Relaxed structures from a DFT study of a regular Hf-O bond near the interface of amorphous HfO2 on amorphous InGaZnO4

They can include metastable forms and reference structures, such as a clean host or a free molecule. Learned potentials proposed many of the starting structures, and made any amorphous part.

A reaction's end (Ga20H2Hf40In20O160Zn20), relaxed in r2SCAN:
262
Lattice="11 0 0 0 11 0 0 0 26.3517" pbc="T T T"
O 7.819 1.067 0.065
O 6.013 8.423 0.128
In 1.697 9.339 0.218
O 5.151 0.099 0.46
O 4.339 5.744 0.458
Ga 0.841 4.362 0.723
O 3.403 8.293 0.688
In 9.479 2.206 0.879
O 10.361 5.633 0.923
Zn 5.217 2.034 0.995
O 0.197 7.992 1.114
O 7.608 9.795 1.549
Zn 6.971 7.556 1.621
O 7.165 5.471 1.712
In 4.815 9.584 1.824
O 0.728 10.319 1.848
In 1.863 1.064 1.903
In 9.682 9.597 1.866
O 0.732 2.863 1.985
O 1.825 5.378 1.997
Zn 7.249 0.616 2.074
O 3.642 2.169 2.194
In 3.619 6.623 2.242
O 6.609 2.443 2.345
Ga 8.973 5.545 2.28
O 8.786 7.493 2.318
Ga 0.629 6.786 2.459
O 9.24 0.893 2.649
O 9.21 3.693 2.659
O 5.346 7.774 2.805
O 3.189 10.467 2.838
Zn 2.93 3.793 2.886
Zn 6.177 4.224 2.879
O 1.961 7.837 3.141
O 5.836 10.88 3.402
O 4.501 4.877 3.46
Ga 1.604 9.63 3.577
Zn 4.221 0.964 3.713
O 10.456 5.957 3.661
Zn 8.14 2.457 3.836
In 0.099 3.869 3.795
O 10.337 9.323 3.931
O 1.235 0.632 4.101
O 7.692 5.998 4.522
In 9.141 7.63 4.535
In 10.207 0.407 4.603
O 1.992 4 4.59
In 5.802 7.188 4.761
Ga 6.844 10.388 4.829
O 3.677 6.798 4.939
O 6.789 3.265 5.035
O 7.304 8.663 4.987
O 8.187 0.672 5.231
O 10.222 2.643 5.204
O 3.76 1.754 5.404
O 2.079 9.43 5.437
In 3.672 4.777 5.546
Ga 7.3 4.81 5.877
In 2.05 0.621 6.09
Zn 5.461 2.149 6.082
Ga 3.013 7.997 6.113
O 5.992 0.084 6.324
O 5.669 5.597 6.303
O 9.947 7.53 6.484
O 10.989 10.75 6.504
O 4.785 8.443 6.69
Zn 0.421 8.808 6.774
Ga 10.68 3.057 6.945
Ga 7.783 0.956 7.085
O 0.122 4.771 7.423
O 8.392 4.875 7.366
O 1.859 7.43 7.413
Ga 4.913 10.112 7.457
O 1.045 1.92 7.615
O 3.329 4.457 7.574
Ga 9.802 6.096 7.581
O 6.52 2.223 7.708
Zn 5.598 6.948 7.719
O 3.18 10.705 7.695
O 9.245 2.151 7.762
Zn 1.799 5.594 8.084
O 8.509 10.59 8.091
In 10.449 0.4 8.453
O 7.262 7.234 8.654
O 0.639 9.538 8.848
In 7.858 3.444 8.915
O 5.805 10.359 9.018
Zn 2.123 2.235 9.143
Ga 4.279 4.473 9.248
O 4.58 6.387 9.244
In 7.62 9.149 9.245
Ga 2.434 9.953 9.238
O 10.318 6.672 9.321
Zn 5.588 1.335 9.428
O 4.019 2.607 9.514
O 3.706 8.848 9.949
O 6.177 4.431 9.971
O 2.46 5.356 10.079
Ga 10.956 8.318 10.077
O 2.26 0.413 10.297
O 7.256 1.914 10.29
O 10.161 0.935 10.435
O 9.14 3.928 10.523
In 6.41 6.536 10.528
Ga 3.221 7.094 10.507
O 9.336 9.04 10.617
Ga 9.735 5.646 10.76
O 1.422 2.696 10.927
O 1.46 7.847 11.057
O 6.549 8.718 11.067
Ga 4.973 9.771 11.083
In 8.369 0.548 11.347
O 5.165 0.59 11.291
Zn 0.738 0.569 11.523
In 3.498 1.752 11.57
Ga 1.825 4.348 11.597
O 8.275 6.39 11.576
Zn 6.857 3.246 11.715
O 4.607 6.689 11.849
O 0.107 5.137 11.877
O 3.646 3.85 12
In 10.023 3.126 12.342
In 8.663 8.405 12.572
O 0.445 9.92 12.558
O 4.247 9.306 12.732
Ga 4.537 5.157 12.837
O 8.145 2.11 12.851
Ga 1.135 8.261 12.95
O 6.263 4.48 13.071
O 8.193 10.45 13.056
O 0.058 1.55 13.194
O 10.473 7.412 13.306
O 2.939 0.99 13.437
Zn 5.541 8.117 13.416
O 1.438 3.921 13.534
O 2.072 6.659 13.485
Zn 7.853 5.708 13.579
O 7.264 7.537 13.78
O 9.504 4.516 13.904
Zn 10.618 10.739 14.021
Hf 0.299 5.619 14.082
Zn 3.303 10.174 14.143
Hf 1.665 2.152 14.469
Hf 7.749 0.933 14.621
O 4.254 5.396 14.653
O 1.859 8.809 14.784
O 5.951 2.268 14.933
O 4.744 8.004 15.243
Hf 2.987 7.03 15.311
Hf 5.719 4.214 15.365
O 9.333 10.962 15.397
O 7.4 5.162 15.515
O 0.954 0.319 15.607
O 6.426 10.829 15.723
O 8.682 2.362 15.761
O 0.327 2.886 15.819
O 10.261 6.003 15.823
O 3.147 2.576 15.917
O 1.7 5.489 15.904
O 3.898 10.418 16
Hf 9.174 4.317 16.146
Hf 4.823 1.165 16.24
Hf 10.315 1.294 16.699
Hf 5.634 9.081 16.707
Hf 1.106 9.591 16.757
O 7.353 8.093 16.97
O 2.241 7.786 17.128
O 10.621 8.205 17.162
O 5.45 4.42 17.304
Hf 1.826 3.495 17.41
Hf 0.517 6.383 17.454
H 3.276 0.435 17.613
O 10.83 4.304 17.649
H 3.449 1.159 17.805
O 8.26 4.73 17.907
O 4.912 7.44 17.871
O 10.395 10.58 17.858
O 5.652 1.588 17.952
Hf 6.633 6.204 18.147
O 1.028 1.798 18.194
Hf 8.89 8.808 18.16
O 9.34 2.025 18.34
O 2.146 10.154 18.301
O 2.006 5.301 18.574
O 5.05 9.916 18.56
O 7.86 10.484 18.62
O 3.215 2.833 18.689
Hf 3.439 8.513 19.023
Hf 5.125 3.342 19.125
O 8.011 7.243 19.228
Hf 9.702 3.873 19.306
O 10.478 6.125 19.323
Hf 2.418 0.911 19.634
Hf 9.505 0.469 19.66
O 5.718 5.405 19.7
O 1.558 7.814 19.721
Hf 6.168 0.263 19.788
O 9.874 8.948 19.999
O 6.743 2.502 20.117
O 4.433 1.264 20.326
Hf 1.282 5.81 20.396
O 0.405 0.269 20.55
O 0.372 4.009 20.636
O 8.511 4.842 20.567
O 2.856 9.993 20.604
O 4.163 7.658 20.69
O 9.54 2.284 20.805
O 4.261 3.855 20.903
Hf 9.169 6.759 20.926
O 7.986 0.233 20.985
Hf 0.705 9.181 21.037
O 2.173 2.04 21.346
O 5.888 9.954 21.451
Hf 4.617 5.765 21.641
Hf 7.433 3.512 21.711
O 0.083 7.054 21.762
Hf 0.275 2.27 21.863
O 7.801 7.872 21.872
O 2.475 5.945 21.996
Hf 4.04 2.352 22.32
O 6.465 5.219 22.306
Hf 4.075 9.251 22.251
Hf 7.81 9.819 22.423
O 1.994 8.72 22.599
O 9.998 9.599 22.562
O 3.95 0.241 22.834
O 6.071 2.411 22.87
O 8.923 5.731 22.891
O 5.027 7.417 23.11
O 8.593 2.961 23.285
O 4.07 4.322 23.259
O 0.537 0.844 23.436
O 0.316 3.431 23.502
Hf 1.465 6.99 23.465
Hf 7.196 6.744 23.569
O 8.457 0.139 24.033
O 7.206 8.776 24.145
O 3.177 2.123 24.282
Hf 9.619 4.455 24.356
Hf 10.337 10.444 24.376
O 3.879 9.289 24.52
O 6.065 0.309 24.552
Hf 7.214 2.03 24.601
O 0.039 6.045 24.621
O 2.89 6.387 24.723
Hf 4.066 0.265 24.862
O 5.838 5.858 24.9
O 0.552 8.651 24.882
Hf 1.141 2.093 24.989
Hf 3.97 4.375 25.211
O 8.429 6.34 25.307
Hf 4.526 7.446 25.334
O 5.514 3.043 25.703
O 8.197 3.61 25.666
Hf 7.219 10.048 25.801
O 10.736 0.841 25.913
O 10.701 3.386 25.921
Hf 10.105 7.297 25.889
O 9.255 9.271 25.917
O 2.219 3.704 26.01
O 2.328 0.411 26.112
Zn 6.885 4.934 26.243

A reaction's end (Ga20H2Hf40In20O160Zn20), relaxed in r2SCAN:
262
Lattice="11 0 0 0 11 0 0 0 26.3517" pbc="T T T"
O 7.831 1.076 0.07
O 6.018 8.44 0.126
In 1.704 9.352 0.212
O 5.154 0.111 0.457
O 4.34 5.764 0.46
Ga 0.862 4.363 0.716
O 3.407 8.308 0.688
In 9.501 2.211 0.875
O 10.38 5.64 0.918
Zn 5.22 2.04 0.993
O 0.203 8 1.105
O 7.617 9.802 1.549
Zn 6.975 7.561 1.613
O 7.175 5.478 1.695
In 4.82 9.596 1.821
O 0.729 10.328 1.843
In 1.871 1.07 1.898
In 9.688 9.595 1.861
O 0.727 2.862 1.976
O 1.833 5.379 1.997
Zn 7.258 0.626 2.073
O 3.646 2.176 2.197
In 3.619 6.638 2.241
Ga 8.982 5.549 2.266
O 8.787 7.495 2.32
O 6.605 2.45 2.354
Ga 0.629 6.786 2.449
O 9.242 0.903 2.65
O 9.211 3.698 2.649
Zn 6.174 4.24 2.848
O 5.349 7.782 2.803
O 3.188 10.472 2.84
Zn 2.941 3.803 2.885
O 1.957 7.841 3.136
O 5.838 10.887 3.398
O 4.509 4.888 3.461
Ga 1.598 9.634 3.573
Zn 4.221 0.967 3.715
O 10.458 5.958 3.655
Zn 8.136 2.471 3.833
In 0.099 3.869 3.789
O 10.338 9.323 3.928
O 1.228 0.635 4.101
O 7.684 5.994 4.525
In 9.137 7.628 4.531
In 10.198 0.408 4.599
O 1.994 3.999 4.585
In 5.797 7.185 4.757
Ga 6.839 10.386 4.828
O 3.669 6.801 4.935
O 7.298 8.66 4.988
O 6.793 3.253 5.057
O 8.181 0.666 5.234
O 10.212 2.649 5.2
O 3.752 1.748 5.409
O 2.066 9.431 5.435
In 3.668 4.78 5.545
Ga 7.289 4.808 5.88
In 2.037 0.619 6.088
Zn 5.453 2.147 6.083
Ga 3 7.997 6.108
O 5.982 0.079 6.323
O 5.658 5.596 6.305
O 9.934 7.525 6.486
O 10.973 10.749 6.505
O 4.77 8.442 6.693
Zn 0.405 8.807 6.77
Ga 10.662 3.056 6.944
Ga 7.769 0.953 7.084
O 0.105 4.769 7.425
O 8.372 4.875 7.378
O 1.847 7.43 7.41
Ga 4.896 10.112 7.455
O 1.026 1.918 7.611
O 3.314 4.458 7.572
Ga 9.784 6.093 7.584
O 6.502 2.212 7.718
Zn 5.574 6.945 7.721
O 3.161 10.699 7.696
O 9.227 2.15 7.764
Zn 1.784 5.593 8.077
O 8.489 10.587 8.095
In 10.428 0.397 8.457
O 7.233 7.235 8.664
O 0.612 9.53 8.848
In 7.836 3.437 8.919
O 5.778 10.353 9.024
Zn 2.106 2.226 9.135
Ga 4.256 4.47 9.249
O 4.556 6.384 9.249
In 7.593 9.15 9.249
Ga 2.409 9.943 9.234
O 10.284 6.665 9.329
Zn 5.567 1.33 9.431
O 3.999 2.603 9.512
O 6.151 4.426 9.979
O 3.676 8.842 9.962
O 2.436 5.35 10.079
Ga 10.923 8.313 10.076
O 2.23 0.402 10.293
O 7.232 1.909 10.299
O 10.127 0.928 10.441
O 9.099 3.925 10.542
In 6.38 6.535 10.534
Ga 3.192 7.087 10.512
O 9.304 9.034 10.622
Ga 9.704 5.643 10.772
O 1.407 2.685 10.919
O 1.423 7.837 11.06
O 6.523 8.721 11.081
Ga 4.943 9.77 11.089
O 5.136 0.59 11.296
In 8.336 0.541 11.361
Zn 0.712 0.566 11.526
In 3.466 1.75 11.564
Ga 1.796 4.336 11.592
O 8.24 6.385 11.588
Zn 6.822 3.247 11.716
O 0.081 5.125 11.877
O 4.576 6.689 11.858
O 3.622 3.847 12.005
In 9.97 3.114 12.352
In 8.616 8.395 12.573
O 0.404 9.914 12.565
O 4.219 9.319 12.746
Ga 4.514 5.153 12.844
O 8.079 2.093 12.879
Ga 1.075 8.246 12.945
O 6.24 4.475 13.086
O 8.184 10.444 13.076
O 0.005 1.542 13.19
O 10.426 7.391 13.309
O 2.859 0.968 13.407
Zn 5.498 8.118 13.43
O 1.412 3.9 13.526
O 2.034 6.657 13.491
Zn 7.833 5.708 13.6
O 7.221 7.535 13.797
O 9.472 4.502 13.904
Zn 10.503 10.743 13.987
Hf 0.278 5.592 14.079
Zn 3.167 10.165 14.088
Hf 1.626 2.14 14.479
Hf 7.671 0.944 14.652
O 4.246 5.422 14.659
O 1.805 8.809 14.781
O 5.913 2.287 15.026
Hf 2.958 7.02 15.309
O 4.69 8.057 15.257
Hf 5.713 4.232 15.376
O 9.26 10.949 15.418
O 7.406 5.162 15.536
O 0.9 0.294 15.587
O 6.303 10.825 15.731
O 8.638 2.345 15.771
O 0.259 2.884 15.796
O 10.257 5.97 15.818
O 3.116 2.577 15.898
O 1.698 5.451 15.899
O 3.803 10.438 16.029
Hf 9.178 4.287 16.162
Hf 4.804 1.217 16.435
Hf 10.291 1.28 16.68
Hf 5.704 9.03 16.721
Hf 0.979 9.542 16.732
H 3.185 10.458 16.812
O 7.379 8.031 16.972
O 2.18 7.758 17.099
O 10.551 8.147 17.16
O 5.464 4.419 17.317
Hf 1.857 3.502 17.4
Hf 0.505 6.349 17.456
O 10.844 4.287 17.661
H 3.572 0.869 17.834
O 10.415 10.553 17.847
O 8.275 4.71 17.926
O 4.92 7.415 17.861
O 5.837 1.633 18.011
Hf 6.658 6.167 18.148
O 2.211 10.134 18.13
O 1.076 1.797 18.154
Hf 8.885 8.774 18.204
O 9.366 2.006 18.336
O 5.099 9.912 18.505
O 2.011 5.328 18.57
O 7.881 10.467 18.602
O 3.272 2.931 18.665
Hf 3.449 8.497 19.01
Hf 5.179 3.354 19.163
Hf 9.732 3.846 19.329
O 10.488 6.125 19.332
O 8.009 7.223 19.256
Hf 2.565 0.921 19.43
Hf 9.549 0.452 19.664
O 5.76 5.4 19.716
O 1.566 7.838 19.706
Hf 6.228 0.282 19.776
O 9.883 8.941 20.007
O 6.816 2.538 20.166
O 4.525 1.317 20.299
Hf 1.294 5.817 20.395
O 0.432 0.23 20.527
O 2.929 9.997 20.507
O 0.414 4.01 20.632
O 8.556 4.829 20.589
O 4.182 7.65 20.672
O 9.64 2.242 20.786
O 4.298 3.875 20.924
Hf 9.187 6.748 20.947
O 8.02 0.231 20.972
Hf 0.723 9.2 21.027
O 2.248 2.022 21.252
O 5.919 9.954 21.432
Hf 4.619 5.782 21.656
Hf 0.38 2.218 21.815
Hf 7.425 3.564 21.751
O 0.098 7.058 21.766
O 7.828 7.877 21.887
O 2.488 5.968 21.996
Hf 4.099 9.265 22.216
Hf 4.048 2.349 22.3
O 6.466 5.26 22.325
Hf 7.827 9.826 22.422
O 2.02 8.746 22.565
O 10.008 9.606 22.558
O 3.98 0.241 22.811
O 6.076 2.432 22.895
O 8.926 5.727 22.905
O 5.031 7.442 23.108
O 8.606 2.955 23.276
O 4.069 4.335 23.267
O 0.588 0.82 23.424
O 0.339 3.396 23.476
Hf 1.48 7.02 23.461
Hf 7.21 6.766 23.587
O 8.471 0.15 24.031
O 7.214 8.795 24.145
O 3.185 2.112 24.26
Hf 9.662 4.428 24.329
Hf 10.354 10.453 24.367
O 3.873 9.299 24.515
O 6.078 0.314 24.553
Hf 7.23 2.034 24.599
O 0.054 6.047 24.601
O 2.895 6.404 24.723
Hf 4.078 0.267 24.849
O 5.842 5.876 24.904
O 0.571 8.656 24.867
Hf 1.163 2.095 24.974
Hf 3.99 4.392 25.216
O 8.431 6.373 25.32
Hf 4.528 7.466 25.333
O 5.532 3.062 25.712
O 8.227 3.617 25.652
Hf 7.235 10.058 25.803
O 10.746 0.854 25.897
O 10.728 3.395 25.909
Hf 10.121 7.297 25.875
O 9.273 9.279 25.912
O 2.244 3.699 26.01
O 2.342 0.418 26.11
Zn 6.915 4.941 26.222

A reaction's end (Ga20H2Hf40In20O160Zn20), relaxed in r2SCAN:
262
Lattice="11 0 0 0 11 0 0 0 26.3517" pbc="T T T"
O 7.901 1.028 0.069
O 6.081 8.377 0.113
In 1.757 9.291 0.253
O 4.431 5.689 0.436
O 5.212 0.07 0.467
Ga 0.902 4.335 0.719
O 3.474 8.247 0.671
In 9.552 2.159 0.889
O 10.394 5.579 0.878
Zn 5.257 2.009 0.998
O 0.235 7.944 1.13
O 7.643 9.768 1.542
Zn 6.998 7.484 1.602
O 7.203 5.414 1.696
In 4.868 9.558 1.824
In 1.899 1.037 1.897
In 9.716 9.557 1.856
O 0.766 10.285 1.851
O 0.788 2.849 1.994
O 1.869 5.371 1.985
Zn 7.288 0.592 2.069
O 3.676 2.15 2.189
Ga 9.02 5.504 2.227
In 3.67 6.588 2.196
O 8.807 7.447 2.303
O 6.637 2.417 2.366
Ga 0.683 6.77 2.492
O 9.278 0.851 2.64
O 9.243 3.656 2.642
O 5.381 7.741 2.791
O 3.22 10.444 2.826
Zn 2.963 3.763 2.905
Zn 6.2 4.208 2.909
O 2.015 7.832 3.138
O 5.858 10.858 3.4
O 4.515 4.884 3.471
O 10.477 5.928 3.642
Ga 1.635 9.621 3.576
Zn 4.246 0.937 3.707
In 0.115 3.842 3.791
Zn 8.152 2.458 3.852
O 10.339 9.295 3.925
O 1.23 0.633 4.084
O 7.669 6.003 4.541
In 9.128 7.611 4.511
In 10.192 0.385 4.581
O 2.003 4.007 4.59
In 5.8 7.203 4.766
Ga 6.84 10.395 4.855
O 6.772 3.292 5.025
O 3.689 6.841 4.963
O 7.301 8.668 4.998
O 8.165 0.703 5.224
O 10.189 2.647 5.192
O 3.74 1.747 5.375
O 2.071 9.457 5.436
In 3.65 4.827 5.554
Ga 7.261 4.826 5.896
In 2.017 0.655 6.077
Zn 5.419 2.191 6.056
Ga 3.002 8.034 6.13
O 5.966 0.113 6.334
O 5.638 5.617 6.332
O 9.917 7.537 6.466
O 10.957 10.759 6.479
O 4.75 8.506 6.728
Zn 0.388 8.818 6.756
Ga 10.617 3.079 6.936
Ga 7.712 1.012 7.081
O 0.06 4.792 7.418
O 8.325 4.922 7.402
O 1.813 7.456 7.391
Ga 4.858 10.18 7.484
O 0.985 1.95 7.589
O 3.264 4.519 7.573
Ga 9.751 6.125 7.582
O 6.439 2.289 7.697
Zn 5.546 6.991 7.727
O 3.124 10.773 7.707
O 9.17 2.197 7.756
O 8.427 10.614 8.047
Zn 1.724 5.637 8.079
In 10.376 0.405 8.408
O 7.177 7.308 8.69
O 0.573 9.556 8.818
In 7.783 3.495 8.924
O 5.714 10.464 9.067
Zn 1.99 2.31 9.158
Ga 2.342 10.045 9.248
Ga 4.175 4.571 9.253
O 4.482 6.474 9.252
O 10.231 6.7 9.322
In 7.532 9.232 9.268
Zn 5.458 1.45 9.456
O 3.894 2.727 9.572
O 6.068 4.509 10.015
O 3.608 8.944 9.976
O 2.36 5.443 10.092
Ga 10.87 8.362 10.057
O 2.115 0.51 10.284
O 7.15 1.991 10.265
O 10.089 0.933 10.363
Ga 3.113 7.186 10.522
O 8.988 3.998 10.605
In 6.289 6.631 10.55
O 9.248 9.058 10.593
Ga 9.581 5.731 10.773
O 1.291 2.813 10.921
O 1.357 7.936 11.069
O 6.434 8.799 11.084
Ga 4.885 9.906 11.07
O 4.991 0.738 11.317
In 8.332 0.722 11.35
Zn 0.615 0.63 11.562
In 3.319 1.905 11.597
Ga 1.629 4.468 11.603
O 8.137 6.478 11.61
Zn 6.735 3.385 11.691
O 10.956 5.298 11.911
O 4.493 6.795 11.873
O 3.383 3.98 12.194
In 9.827 3.285 12.493
In 8.536 8.478 12.534
O 0.239 9.963 12.57
O 4.178 9.483 12.747
O 7.873 2.214 12.877
Ga 4.386 5.29 12.888
Ga 1.002 8.343 12.962
O 7.971 10.527 12.957
O 10.656 1.522 13.124
O 6.136 4.596 13.131
O 2.472 1.083 13.308
O 10.333 7.527 13.399
Zn 5.462 8.295 13.441
O 1.963 6.742 13.452
O 0.977 3.894 13.595
Zn 7.7 5.859 13.731
O 7.172 7.671 13.841
Zn 10.174 10.72 13.935
O 9.245 4.663 13.989
Zn 3.126 10.388 14.029
Hf 0.166 5.755 14.142
Hf 7.27 0.955 14.55
Hf 1.245 2.117 14.528
O 4.197 5.518 14.726
O 5.529 2.243 14.821
O 1.827 8.93 14.771
O 4.705 8.209 15.249
Hf 5.621 4.214 15.292
Hf 2.954 7.182 15.273
O 8.806 10.831 15.333
O 0.507 0.302 15.533
O 10.665 2.723 15.739
O 8.136 2.316 15.763
O 1.59 5.686 15.758
O 5.963 10.886 15.779
O 2.631 2.634 15.912
O 7.195 5.238 15.865
O 10.133 5.97 15.927
O 3.247 10.995 15.948
Hf 9.155 4.194 16.166
H 3.635 10.185 16.424
Hf 4.624 1.5 16.546
Hf 9.773 1.096 16.55
Hf 5.809 9.02 16.799
Hf 1.141 9.714 16.759
O 7.555 8.05 16.955
O 5.039 3.649 17.069
O 2.256 7.777 17.133
O 10.727 8.224 17.122
H 3.938 9.225 17.118
Hf 0.579 6.368 17.413
O 10.994 4.246 17.573
Hf 1.889 3.352 17.667
O 5.154 7.294 17.835
O 10.476 10.595 17.821
O 8.426 4.597 17.965
Hf 6.917 6.152 18.023
O 5.876 1.365 18.079
Hf 9.04 8.77 18.182
O 9.335 1.983 18.311
O 2.226 10.27 18.311
O 3.458 2.143 18.352
O 2.186 5.177 18.572
O 8.043 10.47 18.578
O 5.343 9.768 18.747
O 1.006 2.037 18.832
Hf 3.593 8.498 18.924
Hf 5.28 3.136 19.17
O 8.165 7.171 19.218
Hf 9.938 3.761 19.282
O 10.633 6.063 19.297
O 5.913 5.094 19.364
Hf 9.713 0.444 19.668
Hf 2.575 0.789 19.738
O 1.701 7.783 19.705
Hf 6.363 0.184 19.823
O 10.019 8.9 19.993
O 6.908 2.457 20.191
O 4.617 1.246 20.428
Hf 1.438 5.804 20.382
O 8.707 4.741 20.517
O 0.555 0.137 20.636
O 4.318 7.52 20.607
O 3.056 9.888 20.587
O 9.73 2.216 20.784
O 4.222 3.823 20.783
O 0.495 4.054 20.752
Hf 9.303 6.643 20.915
O 8.188 0.126 20.97
Hf 0.82 9.098 21.055
O 2.321 1.98 21.421
O 6.048 9.895 21.538
Hf 4.67 5.707 21.596
Hf 7.614 3.516 21.725
O 0.192 6.999 21.757
Hf 0.433 2.262 21.882
O 7.97 7.792 21.873
O 2.577 5.917 22.019
O 6.548 5.209 22.166
Hf 4.22 9.188 22.239
Hf 4.178 2.314 22.327
Hf 7.963 9.737 22.433
O 2.119 8.667 22.608
O 10.129 9.515 22.603
O 4.043 0.19 22.842
O 6.209 2.426 22.89
O 8.971 5.576 22.856
O 5.108 7.345 23.082
O 4.186 4.276 23.213
O 8.756 2.864 23.287
O 0.634 0.812 23.461
O 0.452 3.398 23.536
Hf 7.276 6.681 23.54
Hf 1.56 6.951 23.477
O 8.551 0.076 24.042
O 7.289 8.707 24.137
O 3.31 2.104 24.311
Hf 9.716 4.399 24.37
Hf 10.445 10.405 24.392
O 4.007 9.229 24.504
O 6.151 0.283 24.566
Hf 7.339 1.973 24.587
O 0.115 6.009 24.605
O 2.98 6.319 24.721
Hf 4.152 0.207 24.863
O 5.924 5.792 24.861
O 0.646 8.609 24.901
Hf 1.238 2.048 25.009
Hf 4.035 4.32 25.179
O 8.517 6.311 25.25
Hf 4.623 7.39 25.311
O 8.272 3.575 25.645
O 5.606 3.046 25.735
Hf 7.295 9.999 25.795
O 10.829 0.798 25.94
O 10.78 3.325 25.93
Hf 10.171 7.254 25.876
O 9.331 9.234 25.926
O 2.293 3.674 26.02
O 2.408 0.355 26.108
Zn 6.871 4.804 26.251
